Relaxed crystal structures

MnSb2F12 (P-1), relaxed in r2SCAN+U+rVV10:
{"group": "P-1", "cell": {"a": 4.988, "b": 5.497, "c": 8.547, "alpha": 74.42, "beta": 89.86, "gamma": 63.13}, "sites": [["Mn", "1a", 0, 0, 0], ["Sb", "2i", 0.2569, 0.5153, 0.7292], ["F", "2i", 0.0337, 0.2583, 0.4536], ["F", "2i", -0.0037, 0.7292, 0.8657], ["F", "2i", 0.0652, 0.2728, 0.7939], ["F", "2i", 0.4473, 0.7431, 0.7125], ["F", "2i", 0.4737, 0.7334, 0.0646], ["F", "2i", 0.4651, 0.7369, 0.3706]]}

ZnMnF4 (I41md), relaxed in r2SCAN+U+rVV10:
{"group": "I4_1md", "cell": {"a": 6.747, "c": 6.435}, "sites": [["Mn", "4a", 0, 0, 0], ["Zn", "4a", 0, 0, 0.4999], ["F", "8b", 0, 0.3061, 0.9896], ["F", "8b", 0, 0.3025, 0.5095]]}

MgMnF4 (I41md), relaxed in r2SCAN+U+rVV10:
{"group": "I4_1md", "cell": {"a": 6.688, "c": 6.372}, "sites": [["Mn", "4a", 0, 0, 0], ["Mg", "4a", 0, 0, 0.4983], ["F", "8b", 0, 0.3072, 0.9838], ["F", "8b", 0, 0.3012, 0.513]]}

MnFeF4 (I41md), relaxed in r2SCAN+U+rVV10:
{"group": "I4_1md", "cell": {"a": 6.758, "c": 6.615}, "sites": [["Mn", "4a", 0, 0, 0], ["Fe", "4a", 0, 0, 0.5014], ["F", "8b", 0, 0.3055, 0.999], ["F", "8b", 0, 0.2986, 0.502]]}

CoMnF4 (I41md), relaxed in r2SCAN+U+rVV10:
{"group": "I4_1md", "cell": {"a": 6.739, "c": 6.505}, "sites": [["Mn", "4a", 0, 0, 0], ["Co", "4a", 0, 0, 0.5008], ["F", "8b", 0, 0.3069, 0.9926], ["F", "8b", 0, 0.3024, 0.507]]}

MnSnF4 (I41md), relaxed in r2SCAN+U+rVV10:
{"group": "I4_1md", "cell": {"a": 7.229, "c": 7.181}, "sites": [["Mn", "4a", 0, 0, 0], ["Sn", "4a", 0, 0, 0.499], ["F", "8b", 0, 0.2942, 0.0421], ["F", "8b", 0, 0.3198, 0.4895]]}

MnSnF4 (Fdd2), relaxed in r2SCAN+U+rVV10:
{"group": "Fdd2", "cell": {"a": 7.211, "b": 12.452, "c": 7.482}, "sites": [["Mn", "8a", 0, 0, 0], ["Sn", "8a", 0, 0, 0.4598], ["F", "16b", 0.0349, 0.308, 0.1042], ["F", "16b", 0.0684, 0.1012, 0.2249]]}

Ni2MnF6 (P42/mnm), relaxed in PBE+U:
{"group": "P4_2/mnm", "cell": {"a": 4.838, "c": 9.619}, "sites": [["Mn", "2a", 0, 0, 0], ["Ni", "4e", 0, 0, 0.3329], ["F", "4f", 0.3124, 0.3124, 0], ["F", "8j", 0.3, 0.3, 0.3269]]}

Ni2MnF6 (P42/mnm), relaxed in r2SCAN+U+rVV10:
{"group": "P4_2/mnm", "cell": {"a": 4.72, "c": 9.441}, "sites": [["Mn", "2a", 0, 0, 0], ["Ni", "4e", 0, 0, 0.3328], ["F", "4f", 0.312, 0.312, 0], ["F", "8j", 0.2991, 0.2991, 0.3266]]}

PbMnF4 (Fdd2), relaxed in PBE+U:
{"group": "Fdd2", "cell": {"a": 7.515, "b": 12.169, "c": 8.312}, "sites": [["Mn", "8a", 0, 0, 0], ["Pb", "8a", 0, 0, 0.4519], ["F", "16b", 0.0483, 0.3255, 0.1203], ["F", "16b", 0.0558, 0.1092, 0.2096]]}
